Relaxed crystal structures

BaSrBiInO6 (F-43m), relaxed in B3LYP:
{"group": "F-43m", "cell": {"a": 8.468}, "sites": [["Ba", "4a", 0, 0, 0], ["Sr", "4b", 0.5, 0.5, 0.5], ["Bi", "4c", 0.25, 0.25, 0.25], ["In", "4d", 0.75, 0.75, 0.75], ["O", "24g", 0.0035, 0.25, 0.25]]}

Ba8Sr7Bi8MgIn8O48 (P1), relaxed in B3LYP:
{"group": "P1", "cell": {"a": 11.929, "b": 11.909, "c": 11.957, "alpha": 120.17, "beta": 90.08, "gamma": 119.67}, "sites": [["Ba", "1a", 0, 0, 0], ["Ba", "1a", 0.0056, 0.0133, 0.5189], ["Ba", "1a", -0.0025, 0.5027, -0.0006], ["Ba", "1a", 0.0117, 0.5118, 0.5168], ["Ba", "1a", 0.5143, 0.0191, 0.0141], ["Ba", "1a", 0.497, -0.0015, 0.4994], ["Ba", "1a", 0.5116, 0.5134, 0.014], ["Ba", "1a", 0.4963, 0.4953, 0.493], ["Mg", "1a", 0.1854, 0.9452, 0.2638], ["Sr", "1a", 0.2775, 0.0334, 0.7789], ["Sr", "1a", 0.2359, 0.49, 0.2331], ["Sr", "1a", 0.2754, 0.5344, 0.7749], ["Sr", "1a", 0.7773, 0.0353, 0.2757], ["Sr", "1a", 0.7351, -0.0074, 0.7389], ["Sr", "1a", 0.7641, 0.5234, 0.2735], ["Sr", "1a", 0.7309, 0.4875, 0.7292], ["Bi", "1a", 0.3795, 0.2581, 0.1315], ["Bi", "1a", 0.3732, 0.2486, 0.6231], ["Bi", "1a", 0.3802, 0.7648, 0.1331], ["Bi", "1a", 0.3774, 0.7537, 0.6288], ["Bi", "1a", 0.8793, 0.2578, 0.1306], ["Bi", "1a", 0.8816, 0.2615, 0.6356], ["Bi", "1a", 0.8767, 0.7612, 0.1322], ["Bi", "1a", 0.8803, 0.7577, 0.6345], ["In", "1a", 0.1328, 0.2538, 0.3793], ["In", "1a", 0.1285, 0.2577, 0.8793], ["In", "1a", 0.1302, 0.7566, 0.3865], ["In", "1a", 0.1334, 0.7654, 0.8884], ["In", "1a", 0.6241, 0.2521, 0.3764], ["In", "1a", 0.6329, 0.2617, 0.8819], ["In", "1a", 0.6254, 0.7566, 0.3793], ["In", "1a", 0.6305, 0.7585, 0.8826], ["O", "1a", 0.2857, 0.2895, 0.0065], ["O", "1a", 0.2577, 0.2983, 0.2541], ["O", "1a", 0.4725, 0.2288, 0.2526], ["O", "1a", 0.501, 0.2331, 0.0022], ["O", "1a", 0.2337, 0.0151, -0.0139], ["O", "1a", 0.5379, 0.505, 0.253], ["O", "1a", 0.2422, 0.1712, 0.4363], ["O", "1a", 0.2445, 0.2871, 0.7391], ["O", "1a", 0.4971, 0.2832, 0.7817], ["O", "1a", 0.5173, 0.2426, 0.5224], ["O", "1a", 0.256, 0.0068, 0.5507], ["O", "1a", 0.4941, 0.4966, 0.7175], ["O", "1a", 0.2892, 0.773, -0.0108], ["O", "1a", 0.2602, 0.8225, 0.2607], ["O", "1a", 0.4592, 0.7278, 0.2615], ["O", "1a", 0.4925, 0.7158, -0.0024], ["O", "1a", 0.2279, 0.517, 0.0186], ["O", "1a", 0.5464, 1.0042, 0.2501], ["O", "1a", 0.2578, 0.7125, 0.4636], ["O", "1a", 0.247, 0.7838, 0.7412], ["O", "1a", 0.4989, 0.7835, 0.7835], ["O", "1a", 0.5157, 0.7424, 0.5218], ["O", "1a", 0.2597, 0.5053, 0.5454], ["O", "1a", 0.5041, 1.0035, 0.7278], ["O", "1a", 0.7588, 0.2194, -0.0316], ["O", "1a", 0.7536, 0.2943, 0.2498], ["O", "1a", 1.0011, 0.2869, 0.2844], ["O", "1a", 1.0144, 0.2405, 0.0196], ["O", "1a", 0.7552, 0.0117, 0.0474], ["O", "1a", 1.008, 0.5072, 0.224], ["O", "1a", 0.7824, 0.2786, 0.5039], ["O", "1a", 0.7621, 0.3067, 0.7614], ["O", "1a", 0.9622, 0.222, 0.7603], ["O", "1a", 0.9971, 0.226, 0.5038], ["O", "1a", 0.7312, 0.0133, 0.5178], ["O", "1a", 1.0395, 0.5069, 0.7605], ["O", "1a", 0.7575, 0.7092, -0.039], ["O", "1a", 0.746, 0.7878, 0.2475], ["O", "1a", 1.0136, 0.805, 0.2905], ["O", "1a", 1.0488, 0.7897, 0.0589], ["O", "1a", 0.7676, 0.5194, 0.0523], ["O", "1a", 0.9791, 1.0047, 0.2261], ["O", "1a", 0.7795, 0.7747, 0.5031], ["O", "1a", 0.7624, 0.8035, 0.7616], ["O", "1a", 0.9626, 0.719, 0.7605], ["O", "1a", 0.9844, 0.7099, 0.4924], ["O", "1a", 0.7279, 0.5101, 0.5166], ["O", "1a", 1.0421, 1.0016, 0.7514]]}

Ba8Sr7Bi8PtIn8O48 (P1), relaxed in B3LYP:
{"group": "P1", "cell": {"a": 11.925, "b": 12.064, "c": 11.932, "alpha": 120.27, "beta": 89.3, "gamma": 120.25}, "sites": [["Ba", "1a", 0, 0, 0], ["Ba", "1a", -0.0078, -0.0145, 0.4831], ["Ba", "1a", -0.0124, 0.4781, -0.0098], ["Ba", "1a", -0.0193, 0.4773, 0.4851], ["Ba", "1a", 0.4815, -0.0131, -0.0088], ["Ba", "1a", 0.4982, -0.0079, 0.5013], ["Ba", "1a", 0.484, 0.4761, -0.0177], ["Ba", "1a", 0.4979, 0.5022, 0.4967], ["Pt", "1a", 0.2429, 0.9077, 0.252], ["Sr", "1a", 0.2224, -0.0332, 0.731], ["Sr", "1a", 0.2593, 0.4815, 0.2613], ["Sr", "1a", 0.2223, 0.4659, 0.7196], ["Sr", "1a", 0.73, -0.034, 0.2222], ["Sr", "1a", 0.7602, -0.0022, 0.7597], ["Sr", "1a", 0.7207, 0.4664, 0.2224], ["Sr", "1a", 0.745, 0.4907, 0.7439], ["Bi", "1a", 0.366, 0.238, 0.1167], ["Bi", "1a", 0.3697, 0.2447, 0.6137], ["Bi", "1a", 0.3597, 0.7224, 0.1139], ["Bi", "1a", 0.3665, 0.7419, 0.6235], ["Bi", "1a", 0.8616, 0.2348, 0.1187], ["Bi", "1a", 0.8625, 0.2334, 0.6141], ["Bi", "1a", 0.8682, 0.7396, 0.1132], ["Bi", "1a", 0.8671, 0.7375, 0.614], ["In", "1a", 0.1144, 0.2322, 0.365], ["In", "1a", 0.1185, 0.2363, 0.8637], ["In", "1a", 0.1126, 0.7213, 0.3605], ["In", "1a", 0.1132, 0.7402, 0.8723], ["In", "1a", 0.6079, 0.238, 0.3678], ["In", "1a", 0.6135, 0.2341, 0.8633], ["In", "1a", 0.6226, 0.7424, 0.3686], ["In", "1a", 0.6127, 0.7358, 0.8664], ["O", "1a", 0.2458, 0.2743, 0.0238], ["O", "1a", 0.2461, 0.2408, 0.244], ["O", "1a", 0.5086, 0.2379, 0.2178], ["O", "1a", 0.4965, 0.271, -0.001], ["O", "1a", 0.2424, -0.0053, -0.0393], ["O", "1a", 0.4926, 0.4898, 0.2599], ["O", "1a", 0.2213, 0.2409, 0.5154], ["O", "1a", 0.2448, 0.1905, 0.7318], ["O", "1a", 0.5208, 0.2631, 0.7316], ["O", "1a", 0.5179, 0.3087, 0.5213], ["O", "1a", 0.2685, -0.0051, 0.4569], ["O", "1a", 0.4519, 0.4884, 0.7539], ["O", "1a", 0.2215, 0.7682, 0.0484], ["O", "1a", 0.2309, 0.6529, 0.2245], ["O", "1a", 0.5088, 0.732, 0.2159], ["O", "1a", 0.4967, 0.7871, 0.0119], ["O", "1a", 0.2449, 0.4873, -0.0549], ["O", "1a", 0.4434, 0.9793, 0.2705], ["O", "1a", 0.2162, 0.7287, 0.5121], ["O", "1a", 0.252, 0.7115, 0.7593], ["O", "1a", 0.528, 0.7769, 0.74], ["O", "1a", 0.475, 0.7498, 0.4815], ["O", "1a", 0.2626, 0.4975, 0.4979], ["O", "1a", 0.45, 0.9835, 0.7439], ["O", "1a", 0.7137, 0.2131, -0.0013], ["O", "1a", 0.7361, 0.1932, 0.2433], ["O", "1a", 1.02, 0.275, 0.2426], ["O", "1a", 0.9732, 0.2449, -0.0205], ["O", "1a", 0.7676, -0.0106, -0.0075], ["O", "1a", 0.943, 0.479, 0.2417], ["O", "1a", 0.7331, 0.2611, 0.5255], ["O", "1a", 0.7361, 0.1869, 0.734], ["O", "1a", 0.9922, 0.214, 0.7125], ["O", "1a", 0.9963, 0.2729, 0.5015], ["O", "1a", 0.7442, -0.0084, 0.4541], ["O", "1a", 0.9802, 0.4803, 0.7643], ["O", "1a", 0.7105, 0.7191, 0.0064], ["O", "1a", 0.7619, 0.7114, 0.2504], ["O", "1a", 1.0372, 0.7754, 0.2295], ["O", "1a", 0.9586, 0.7423, -0.0372], ["O", "1a", 0.7672, 0.4909, -0.0097], ["O", "1a", 0.9532, 0.9845, 0.2381], ["O", "1a", 0.7426, 0.7755, 0.5323], ["O", "1a", 0.7397, 0.6982, 0.7354], ["O", "1a", 1.0003, 0.721, 0.7111], ["O", "1a", 1.007, 0.7846, 0.503], ["O", "1a", 0.7525, 0.4968, 0.4558], ["O", "1a", 0.9857, 0.983, 0.7663]]}

Ba8Sr7Bi8In8ZrO48 (P1), relaxed in B3LYP:
{"group": "P1", "cell": {"a": 12.011, "b": 12.116, "c": 11.983, "alpha": 120.4, "beta": 89.81, "gamma": 120.33}, "sites": [["Ba", "1a", 0, 0, 0], ["Ba", "1a", -0.0063, 0.0087, 0.5122], ["Ba", "1a", 0.0042, 0.4935, 0.0072], ["Ba", "1a", -0.0035, 0.5004, 0.5108], ["Ba", "1a", 0.5009, 0.0159, 0.0089], ["Ba", "1a", 0.5049, -0.0074, 0.5031], ["Ba", "1a", 0.4966, 0.5068, 0.0044], ["Ba", "1a", 0.4945, 0.4928, 0.5007], ["Zr", "1a", 0.2189, 0.9427, 0.2762], ["Sr", "1a", 0.2404, 0.0135, 0.769], ["Sr", "1a", 0.2433, 0.4747, 0.2446], ["Sr", "1a", 0.2428, 0.5068, 0.74], ["Sr", "1a", 0.7464, 0.022, 0.2501], ["Sr", "1a", 0.7362, -0.0265, 0.7502], ["Sr", "1a", 0.7345, 0.507, 0.2391], ["Sr", "1a", 0.7405, 0.4746, 0.7467], ["Bi", "1a", 0.3742, 0.2542, 0.1259], ["Bi", "1a", 0.368, 0.246, 0.6235], ["Bi", "1a", 0.3818, 0.754, 0.1267], ["Bi", "1a", 0.3711, 0.7516, 0.6309], ["Bi", "1a", 0.8732, 0.2517, 0.1284], ["Bi", "1a", 0.8762, 0.2516, 0.6325], ["Bi", "1a", 0.8748, 0.7535, 0.1244], ["Bi", "1a", 0.8664, 0.7411, 0.6245], ["In", "1a", 0.1249, 0.2438, 0.3754], ["In", "1a", 0.1215, 0.2507, 0.8782], ["In", "1a", 0.1152, 0.7385, 0.3901], ["In", "1a", 0.1209, 0.7606, 0.8881], ["In", "1a", 0.6167, 0.2495, 0.3729], ["In", "1a", 0.6245, 0.2505, 0.8766], ["In", "1a", 0.6239, 0.7546, 0.3794], ["In", "1a", 0.6218, 0.7468, 0.876], ["O", "1a", 0.2351, 0.2546, 0.0208], ["O", "1a", 0.2762, 0.292, 0.2746], ["O", "1a", 0.5299, 0.2798, 0.2385], ["O", "1a", 0.4701, 0.2314, -0.0294], ["O", "1a", 0.2383, 0.0105, -0.0144], ["O", "1a", 0.5093, 0.5025, 0.23], ["O", "1a", 0.251, 0.2939, 0.548], ["O", "1a", 0.2768, 0.2559, 0.774], ["O", "1a", 0.504, 0.2245, 0.7081], ["O", "1a", 0.4134, 0.1697, 0.4265], ["O", "1a", 0.2071, -0.002, 0.4891], ["O", "1a", 0.534, 0.4871, 0.7358], ["O", "1a", 0.2203, 0.8302, 0.0844], ["O", "1a", 0.2671, 0.8119, 0.2994], ["O", "1a", 0.5381, 0.7838, 0.251], ["O", "1a", 0.4565, 0.6931, -0.0503], ["O", "1a", 0.232, 0.4939, 0.0359], ["O", "1a", 0.534, 1.014, 0.2339], ["O", "1a", 0.2443, 0.7941, 0.5604], ["O", "1a", 0.2797, 0.7617, 0.7877], ["O", "1a", 0.5062, 0.7312, 0.7175], ["O", "1a", 0.4503, 0.7198, 0.4652], ["O", "1a", 0.2226, 0.5034, 0.5106], ["O", "1a", 0.5323, 0.9982, 0.7532], ["O", "1a", 0.7561, 0.2962, 0.0458], ["O", "1a", 0.7844, 0.2796, 0.2817], ["O", "1a", 0.9957, 0.2182, 0.2234], ["O", "1a", 0.951, 0.2078, -0.0361], ["O", "1a", 0.7189, 0.005, 0.0089], ["O", "1a", 1.0418, 0.4959, 0.2493], ["O", "1a", 0.7365, 0.2487, 0.5224], ["O", "1a", 0.7811, 0.2929, 0.7834], ["O", "1a", 1.0328, 0.2767, 0.7439], ["O", "1a", 0.9587, 0.2055, 0.4667], ["O", "1a", 0.7475, 0.0075, 0.5477], ["O", "1a", 1.021, 0.5039, 0.7464], ["O", "1a", 0.7568, 0.8025, 0.0541], ["O", "1a", 0.7867, 0.7692, 0.2794], ["O", "1a", 1.0141, 0.7369, 0.2215], ["O", "1a", 0.9429, 0.7199, -0.0445], ["O", "1a", 0.7258, 0.5082, 0.0069], ["O", "1a", 1.0673, 0.9957, 0.2562], ["O", "1a", 0.7252, 0.7384, 0.5165], ["O", "1a", 0.7761, 0.7902, 0.7794], ["O", "1a", 1.0164, 0.7549, 0.7302], ["O", "1a", 0.9415, 0.6902, 0.4561], ["O", "1a", 0.7262, 0.4943, 0.5389], ["O", "1a", 1.0099, 0.9907, 0.7305]]}

Ba8Sr7Bi8CdIn8O48 (P1), relaxed in HSE06:
{"group": "P1", "cell": {"a": 11.79, "b": 11.775, "c": 11.793, "alpha": 119.93, "beta": 90.07, "gamma": 119.89}, "sites": [["Ba", "1a", 0, 0, 0], ["Ba", "1a", -0.0153, -0.0147, 0.491], ["Ba", "1a", 0.0021, 0.4999, 0.0028], ["Ba", "1a", -0.0141, 0.4866, 0.4885], ["Ba", "1a", 0.4905, -0.0139, -0.0132], ["Ba", "1a", 0.4996, 0, 0.5014], ["Ba", "1a", 0.4881, 0.4866, -0.0139], ["Ba", "1a", 0.4998, 0.4943, 0.5008], ["Cd", "1a", 0.2504, 1.0004, 0.2512], ["Sr", "1a", 0.2246, -0.032, 0.724], ["Sr", "1a", 0.2652, 0.5088, 0.265], ["Sr", "1a", 0.2279, 0.467, 0.7261], ["Sr", "1a", 0.7244, -0.0305, 0.2258], ["Sr", "1a", 0.7615, 0.0055, 0.7614], ["Sr", "1a", 0.727, 0.4671, 0.228], ["Sr", "1a", 0.7686, 0.5109, 0.7681], ["Bi", "1a", 0.368, 0.2378, 0.1181], ["Bi", "1a", 0.3656, 0.2365, 0.6178], ["Bi", "1a", 0.3691, 0.7437, 0.122], ["Bi", "1a", 0.37, 0.7419, 0.6219], ["Bi", "1a", 0.8721, 0.2445, 0.1223], ["Bi", "1a", 0.867, 0.2418, 0.6194], ["Bi", "1a", 0.8738, 0.748, 0.1246], ["Bi", "1a", 0.8657, 0.7383, 0.6184], ["In", "1a", 0.1176, 0.2374, 0.3678], ["In", "1a", 0.1222, 0.2449, 0.8732], ["In", "1a", 0.1196, 0.7426, 0.368], ["In", "1a", 0.1248, 0.7475, 0.8754], ["In", "1a", 0.6163, 0.2374, 0.3686], ["In", "1a", 0.6172, 0.2409, 0.8675], ["In", "1a", 0.6208, 0.7421, 0.371], ["In", "1a", 0.6176, 0.7383, 0.8668], ["O", "1a", 0.241, 0.2756, 0.0389], ["O", "1a", 0.2405, 0.1808, 0.2359], ["O", "1a", 0.5065, 0.2255, 0.2129], ["O", "1a", 0.5031, 0.2827, 0.007], ["O", "1a", 0.25, -0.0028, -0.0452], ["O", "1a", 0.4824, 0.4839, 0.2714], ["O", "1a", 0.2128, 0.2222, 0.5116], ["O", "1a", 0.257, 0.2183, 0.7566], ["O", "1a", 0.5346, 0.2825, 0.7367], ["O", "1a", 0.4466, 0.2123, 0.4531], ["O", "1a", 0.2679, -0.0068, 0.5183], ["O", "1a", 0.4582, 0.4834, 0.7357], ["O", "1a", 0.2514, 0.8031, 0.0562], ["O", "1a", 0.2482, 0.7048, 0.2446], ["O", "1a", 0.4927, 0.7105, 0.213], ["O", "1a", 0.4925, 0.7664, -0.0027], ["O", "1a", 0.2411, 0.5006, -0.039], ["O", "1a", 0.5132, 0.9864, 0.2687], ["O", "1a", 0.2174, 0.7151, 0.5017], ["O", "1a", 0.2536, 0.707, 0.751], ["O", "1a", 0.532, 0.779, 0.7401], ["O", "1a", 0.4815, 0.7594, 0.4873], ["O", "1a", 0.2737, 0.4933, 0.4919], ["O", "1a", 0.4542, 0.9873, 0.7458], ["O", "1a", 0.721, 0.2216, 0.0024], ["O", "1a", 0.7572, 0.2156, 0.2513], ["O", "1a", 1.0342, 0.2804, 0.2404], ["O", "1a", 0.9795, 0.2548, -0.0159], ["O", "1a", 0.7696, -0.0042, -0.0046], ["O", "1a", 0.9572, 0.4906, 0.2413], ["O", "1a", 0.7424, 0.2816, 0.5387], ["O", "1a", 0.7418, 0.1998, 0.739], ["O", "1a", 0.995, 0.2207, 0.7185], ["O", "1a", 1.0012, 0.2813, 0.5083], ["O", "1a", 0.7473, -0.003, 0.4594], ["O", "1a", 0.9889, 0.4908, 0.7733], ["O", "1a", 0.7195, 0.7211, 0.0043], ["O", "1a", 0.7573, 0.7094, 0.2518], ["O", "1a", 1.0495, 0.8028, 0.247], ["O", "1a", 0.9799, 0.7591, -0.0149], ["O", "1a", 0.7763, 0.5004, -0.0025], ["O", "1a", 0.9505, 0.9893, 0.246], ["O", "1a", 0.7406, 0.775, 0.5357], ["O", "1a", 0.7439, 0.6999, 0.7407], ["O", "1a", 0.9974, 0.7214, 0.7178], ["O", "1a", 0.9922, 0.7666, 0.4984], ["O", "1a", 0.7404, 0.4926, 0.4624], ["O", "1a", 0.9879, 0.9866, 0.7656]]}

Ba8Sr7Bi8In8IrO48 (P1), relaxed in PBEsol:
{"group": "P1", "cell": {"a": 11.845, "b": 11.924, "c": 11.919, "alpha": 120.27, "beta": 89.33, "gamma": 120.12}, "sites": [["Ba", "1a", 0, 0, 0], ["Ba", "1a", -0.0173, -0.0001, 0.5208], ["Ba", "1a", 0.0016, 0.4972, -0.0131], ["Ba", "1a", -0.0016, 0.4949, 0.4905], ["Ba", "1a", 0.4979, 0.0001, 0.0116], ["Ba", "1a", 0.4986, -0.0034, 0.505], ["Ba", "1a", 0.498, 0.5008, -0.0035], ["Ba", "1a", 0.5018, 0.5002, 0.4867], ["Ir", "1a", 0.1698, 0.9994, 0.3333], ["Sr", "1a", 0.2585, -0.0033, 0.7743], ["Sr", "1a", 0.2625, 0.501, 0.2233], ["Sr", "1a", 0.2602, 0.5303, 0.7631], ["Sr", "1a", 0.7521, -0.0022, 0.2686], ["Sr", "1a", 0.7547, -0.004, 0.767], ["Sr", "1a", 0.7286, 0.4685, 0.2324], ["Sr", "1a", 0.7606, 0.4956, 0.7181], ["Bi", "1a", 0.3732, 0.2476, 0.1252], ["Bi", "1a", 0.3939, 0.2633, 0.6378], ["Bi", "1a", 0.3765, 0.7517, 0.1259], ["Bi", "1a", 0.3785, 0.7499, 0.6249], ["Bi", "1a", 0.876, 0.2463, 0.1231], ["Bi", "1a", 0.8757, 0.2494, 0.6239], ["Bi", "1a", 0.8656, 0.7391, 0.1101], ["Bi", "1a", 0.8796, 0.7495, 0.6189], ["In", "1a", 0.1252, 0.2582, 0.3711], ["In", "1a", 0.1285, 0.2487, 0.8687], ["In", "1a", 0.1275, 0.7355, 0.3735], ["In", "1a", 0.124, 0.7508, 0.8782], ["In", "1a", 0.6208, 0.2423, 0.3716], ["In", "1a", 0.6272, 0.2467, 0.8724], ["In", "1a", 0.6255, 0.748, 0.3734], ["In", "1a", 0.6293, 0.7524, 0.8765], ["O", "1a", 0.2776, 0.2775, 0.0014], ["O", "1a", 0.2584, 0.3028, 0.2555], ["O", "1a", 0.4996, 0.25, 0.249], ["O", "1a", 0.4912, 0.2112, -0.0088], ["O", "1a", 0.223, 0.0008, -0.013], ["O", "1a", 0.5323, 0.4985, 0.243], ["O", "1a", 0.2747, 0.2262, 0.4564], ["O", "1a", 0.2507, 0.2939, 0.738], ["O", "1a", 0.4548, 0.2052, 0.7522], ["O", "1a", 0.5331, 0.2479, 0.5287], ["O", "1a", 0.2456, 0.0007, 0.4751], ["O", "1a", 0.5508, 0.5058, 0.7613], ["O", "1a", 0.2503, 0.7487, 0.0015], ["O", "1a", 0.2807, 0.752, 0.2761], ["O", "1a", 0.5033, 0.7248, 0.2212], ["O", "1a", 0.4697, 0.7114, -0.0313], ["O", "1a", 0.2295, 0.4988, 0.0065], ["O", "1a", 0.5376, 0.9958, 0.2426], ["O", "1a", 0.2535, 0.7921, 0.5454], ["O", "1a", 0.2849, 0.7878, 0.7806], ["O", "1a", 0.4967, 0.7149, 0.7198], ["O", "1a", 0.4552, 0.7002, 0.4576], ["O", "1a", 0.2262, 0.5015, 0.5284], ["O", "1a", 0.5441, 0.9957, 0.7384], ["O", "1a", 0.7836, 0.2924, 0.0152], ["O", "1a", 0.7587, 0.2851, 0.2537], ["O", "1a", 0.9555, 0.1953, 0.2367], ["O", "1a", 0.9911, 0.2113, -0.0128], ["O", "1a", 0.7203, 0.0016, -0.0178], ["O", "1a", 1.0435, 0.4892, 0.253], ["O", "1a", 0.7819, 0.2753, 0.4979], ["O", "1a", 0.756, 0.2956, 0.7525], ["O", "1a", 0.9592, 0.2125, 0.7497], ["O", "1a", 0.9913, 0.2046, 0.4849], ["O", "1a", 0.7256, 0.0011, 0.4932], ["O", "1a", 1.0332, 0.4946, 0.7445], ["O", "1a", 0.7594, 0.8001, 0.0413], ["O", "1a", 0.7892, 0.7972, 0.2792], ["O", "1a", 1.0429, 0.7726, 0.229], ["O", "1a", 0.9476, 0.6904, -0.0543], ["O", "1a", 0.7249, 0.4999, 0.0273], ["O", "1a", 1.0514, 0.997, 0.2244], ["O", "1a", 0.7499, 0.7862, 0.5379], ["O", "1a", 0.7848, 0.7858, 0.7739], ["O", "1a", 1.0019, 0.7207, 0.7158], ["O", "1a", 0.9561, 0.7077, 0.4454], ["O", "1a", 0.7303, 0.5032, 0.5044], ["O", "1a", 1.0446, 0.9968, 0.7378]]}

Ba8Sr7NdBi8In8O48 (P1), relaxed in PBEsol:
{"group": "P1", "cell": {"a": 11.833, "b": 11.908, "c": 11.839, "alpha": 120.29, "beta": 89.68, "gamma": 120.24}, "sites": [["Ba", "1a", 0, 0, 0], ["Ba", "1a", -0.0005, 0.0154, 0.5002], ["Ba", "1a", -0.0001, 0.4956, -0.0012], ["Ba", "1a", 0.0011, 0.5165, 0.5023], ["Ba", "1a", 0.5008, 0.0156, -0.0001], ["Ba", "1a", 0.5038, -0.0004, 0.5037], ["Ba", "1a", 0.5032, 0.5166, 0.0016], ["Ba", "1a", 0.5025, 0.5014, 0.5023], ["Nd", "1a", 0.2576, 0.9855, 0.2591], ["Sr", "1a", 0.2587, 0.038, 0.7616], ["Sr", "1a", 0.258, 0.4922, 0.2596], ["Sr", "1a", 0.2573, 0.5373, 0.7582], ["Sr", "1a", 0.7627, 0.0407, 0.2602], ["Sr", "1a", 0.7592, -0.0055, 0.76], ["Sr", "1a", 0.756, 0.5349, 0.2592], ["Sr", "1a", 0.7587, 0.4928, 0.7584], ["Bi", "1a", 0.3772, 0.2563, 0.1271], ["Bi", "1a", 0.3794, 0.2618, 0.6267], ["Bi", "1a", 0.3793, 0.7568, 0.1275], ["Bi", "1a", 0.3789, 0.7612, 0.6277], ["Bi", "1a", 0.8783, 0.2625, 0.1281], ["Bi", "1a", 0.8794, 0.2577, 0.6274], ["Bi", "1a", 0.8802, 0.7639, 0.1282], ["Bi", "1a", 0.8789, 0.7579, 0.6277], ["In", "1a", 0.1285, 0.2568, 0.3778], ["In", "1a", 0.1289, 0.2625, 0.8783], ["In", "1a", 0.1275, 0.7559, 0.3798], ["In", "1a", 0.1282, 0.7637, 0.8788], ["In", "1a", 0.6271, 0.2621, 0.379], ["In", "1a", 0.6283, 0.2578, 0.8794], ["In", "1a", 0.6285, 0.762, 0.3791], ["In", "1a", 0.628, 0.7577, 0.8788], ["O", "1a", 0.2861, 0.2837, -0.0033], ["O", "1a", 0.222, 0.2422, 0.2192], ["O", "1a", 0.447, 0.2059, 0.2512], ["O", "1a", 0.5462, 0.2952, 0.0494], ["O", "1a", 0.2568, 0.0118, -0.041], ["O", "1a", 0.4988, 0.5062, 0.2804], ["O", "1a", 0.2569, 0.2094, 0.4501], ["O", "1a", 0.2231, 0.212, 0.7174], ["O", "1a", 0.4951, 0.2793, 0.7784], ["O", "1a", 0.5482, 0.3155, 0.5502], ["O", "1a", 0.2873, 0.0115, 0.4824], ["O", "1a", 0.4558, 0.5056, 0.7518], ["O", "1a", 0.2831, 0.7934, 0.01], ["O", "1a", 0.2228, 0.746, 0.2211], ["O", "1a", 0.4577, 0.7174, 0.2533], ["O", "1a", 0.5476, 0.8008, 0.0508], ["O", "1a", 0.2566, 0.5123, -0.0405], ["O", "1a", 0.4817, 1.0075, 0.2834], ["O", "1a", 0.2576, 0.7193, 0.4608], ["O", "1a", 0.2249, 0.7163, 0.7225], ["O", "1a", 0.4959, 0.7815, 0.7806], ["O", "1a", 0.5464, 0.8094, 0.5482], ["O", "1a", 0.2845, 0.5115, 0.4974], ["O", "1a", 0.4581, 1.0061, 0.7518], ["O", "1a", 0.7571, 0.2202, -0.0385], ["O", "1a", 0.7217, 0.2148, 0.2213], ["O", "1a", 0.9972, 0.2849, 0.2811], ["O", "1a", 1.0462, 0.3116, 0.0482], ["O", "1a", 0.7837, 0.0131, -0.0024], ["O", "1a", 0.9559, 0.5075, 0.252], ["O", "1a", 0.7833, 0.2795, 0.4956], ["O", "1a", 0.7261, 0.2446, 0.7233], ["O", "1a", 0.9589, 0.2176, 0.7524], ["O", "1a", 1.0473, 0.2956, 0.5476], ["O", "1a", 0.7564, 0.011, 0.4606], ["O", "1a", 0.9989, 0.5089, 0.7806], ["O", "1a", 0.7581, 0.7198, -0.0393], ["O", "1a", 0.7275, 0.7159, 0.2236], ["O", "1a", 1.0161, 0.8013, 0.2803], ["O", "1a", 1.0566, 0.824, 0.057], ["O", "1a", 0.7868, 0.515, -0.0018], ["O", "1a", 0.9562, 1.0073, 0.2516], ["O", "1a", 0.7847, 0.7805, 0.496], ["O", "1a", 0.7248, 0.7441, 0.7222], ["O", "1a", 0.9574, 0.7168, 0.7528], ["O", "1a", 1.0475, 0.7983, 0.5487], ["O", "1a", 0.7564, 0.5108, 0.4604], ["O", "1a", 0.9978, 1.008, 0.7799]]}
